Relaxed point defects in Bi3SbTe6 (P21/m)

Each is one defect in a periodic cell, named by the atoms that it adds and removes. Nearby atoms may have rearranged, and its site needn't be the most stable one. Unless it was free, the lattice is the bulk crystal's, which may come from another functional.

One interstitial Ga atom (Bi18GaSb6Te36, charge +3), relaxed in r2SCAN+rVV10:
61
Lattice="13.0187 0 -0.0185 0 13.0211 0 -4.3224 0 12.6018" pbc="T T T"
Sb 10.555 1.157 0.296
Sb 10.522 5.544 0.308
Te 4.657 1.1 0.839
Te 4.663 5.321 0.844
Te 4.643 9.748 0.912
Te 12.148 3.316 1.455
Te 12.195 7.656 1.475
Te 12.251 11.988 1.462
Bi 6.827 7.537 1.642
Bi 6.87 11.916 1.641
Bi 7.018 3.23 1.745
Te 8.785 9.724 2.512
Te 8.916 1.008 2.623
Te 8.889 5.454 2.647
Te 1.986 1.159 3.307
Te 1.981 5.478 3.315
Te 1.918 9.818 3.265
Bi -0.888 9.862 4.188
Bi -0.808 1.231 4.271
Bi -0.808 5.487 4.308
Ga 7.308 9.74 4.684
Te 5.751 7.6 4.793
Te 5.773 11.892 4.798
Te 5.692 3.24 4.867
Bi 2.593 11.964 5.445
Bi 2.665 3.305 5.51
Bi 2.589 7.671 5.466
Te -0.359 12.004 6.233
Te -0.382 3.333 6.304
Te -0.367 7.712 6.257
Te 9.147 1.038 6.361
Te 9.154 5.39 6.381
Te 9.251 9.712 6.499
Bi 6.045 1.148 7.081
Bi 6.068 5.359 7.083
Bi 5.888 9.755 7.576
Te 3.026 1.107 7.697
Te 3.043 5.493 7.704
Te 2.945 9.816 7.767
Bi 9.54 3.184 8.389
Bi 9.458 12.031 8.504
Bi 9.454 7.365 8.559
Te 6.663 3.231 9.238
Te 6.604 7.479 9.402
Te 6.624 11.997 9.417
Te -0.287 3.21 9.834
Te -0.307 11.934 9.921
Te -0.339 7.538 9.958
Bi 1.773 5.403 10.736
Bi 1.8 1.048 10.754
Bi 1.689 9.746 10.826
Te -3.534 1.029 11.126
Te -3.56 5.369 11.135
Te -3.32 9.699 11.107
Te 3.951 3.223 11.649
Te 3.857 7.566 11.597
Te 3.875 11.888 11.584
Sb -1.781 3.148 12.214
Sb 7.103 9.868 12.327
Sb -1.782 7.34 12.414
Sb -1.728 11.996 12.388

One interstitial Ga atom (Bi18GaSb6Te36, charge +1), loosely relaxed in r2SCAN+rVV10:
61
Lattice="13.0187 0 -0.0185 0 13.0211 0 -4.3224 0 12.6018" pbc="T T T"
Sb 10.426 1.354 0.248
Sb 10.497 5.5 0.311
Sb 10.362 9.641 0.284
Te 4.692 1.067 0.858
Te 4.621 5.43 0.905
Te 4.712 9.794 0.896
Te 12.179 3.311 1.477
Te 12.171 7.62 1.505
Bi 6.863 3.298 1.759
Bi 6.844 7.563 1.768
Bi 6.86 11.939 1.752
Ga 1.37 11.966 1.799
Te 11.722 11.972 1.775
Te 8.839 1.169 2.618
Te 8.887 5.427 2.667
Te 8.817 9.692 2.668
Te 1.952 1.138 3.34
Te 1.94 9.766 3.336
Te 2.025 5.447 3.375
Bi -0.908 1.205 4.255
Bi -0.775 5.475 4.275
Bi -0.886 9.713 4.28
Te 5.682 3.262 4.805
Te 5.705 7.576 4.827
Te 5.675 11.909 4.81
Bi 2.69 3.325 5.632
Bi 2.722 7.532 5.64
Bi 2.66 11.938 5.615
Te -0.446 11.97 6.179
Te 9.188 1.057 6.274
Te -0.377 3.293 6.317
Te 9.185 5.393 6.334
Te -0.359 7.589 6.339
Te 9.187 9.721 6.318
Bi 6.136 1.062 7.012
Bi 6.17 5.406 7.035
Bi 6.132 9.763 7.059
Te 3.15 1.111 7.752
Te 3.114 5.448 7.784
Te 3.127 9.758 7.764
Bi 9.543 3.191 8.345
Bi 9.593 11.901 8.318
Bi 9.544 7.563 8.379
Te 6.721 3.211 9.23
Te 6.713 7.576 9.245
Te 6.765 11.929 9.229
Te 0.18 11.949 9.499
Te -0.231 3.237 9.967
Te -0.264 7.638 9.983
Bi 1.836 1.04 10.794
Bi 1.818 9.83 10.812
Bi 1.63 5.444 10.858
Te -3.535 5.378 11.089
Te -3.476 9.798 11.118
Te -3.457 0.989 11.161
Te 4.043 3.331 11.691
Te 4.045 7.576 11.711
Te 4.001 11.927 11.679
Sb -1.598 11.883 12.092
Sb -1.885 3.168 12.304
Sb -1.968 7.539 12.287

One interstitial Ga atom (Bi18GaSb6Te36, charge +2, atomic moments summing to 0.6 μB), relaxed in r2SCAN+rVV10:
61
Lattice="13.0187 0 -0.0185 0 13.0211 0 -4.3224 0 12.6018" pbc="T T T"
Sb 10.417 1.367 0.235
Sb 10.527 5.503 0.332
Sb 10.355 9.629 0.262
Te 4.703 1.068 0.864
Te 4.625 5.438 0.924
Te 4.715 9.8 0.883
Te 12.179 3.318 1.482
Te 12.17 7.628 1.495
Bi 6.872 11.94 1.747
Te 11.743 11.984 1.731
Bi 6.862 3.297 1.769
Bi 6.844 7.564 1.773
Ga 1.352 11.957 1.868
Te 8.855 1.165 2.617
Te 8.886 5.431 2.667
Te 8.827 9.699 2.655
Te 1.96 1.123 3.302
Te 1.952 9.763 3.305
Te 2.03 5.441 3.375
Bi -0.892 1.194 4.287
Bi -0.78 5.473 4.27
Bi -0.887 9.729 4.306
Te 5.695 3.258 4.812
Te 5.712 7.574 4.826
Te 5.676 11.914 4.811
Bi 2.717 3.338 5.631
Bi 2.733 7.513 5.635
Bi 2.69 11.936 5.616
Te -0.413 11.969 6.233
Te 9.17 1.059 6.262
Te -0.357 3.305 6.311
Te 9.194 5.394 6.328
Te -0.35 7.595 6.329
Te 9.179 9.722 6.295
Bi 6.128 1.059 7.023
Bi 6.189 5.407 7.026
Bi 6.132 9.766 7.051
Te 3.125 1.091 7.754
Te 3.118 5.424 7.764
Te 3.12 9.766 7.759
Bi 9.554 3.192 8.332
Bi 9.586 11.9 8.296
Bi 9.551 7.562 8.364
Te 6.735 3.215 9.225
Te 6.723 7.577 9.234
Te 6.768 11.924 9.219
Te 0.038 11.956 9.622
Te -0.239 3.239 9.971
Te -0.257 7.629 9.98
Bi 1.849 1.072 10.813
Bi 1.839 9.807 10.813
Bi 1.616 5.437 10.873
Te -3.473 0.996 11.149
Te -3.539 5.382 11.089
Te -3.482 9.795 11.111
Te 4.022 3.312 11.681
Te 4.026 7.588 11.696
Te 4 11.934 11.668
Sb -1.656 11.877 12.099
Sb -1.905 3.175 12.301
Sb -1.96 7.534 12.284
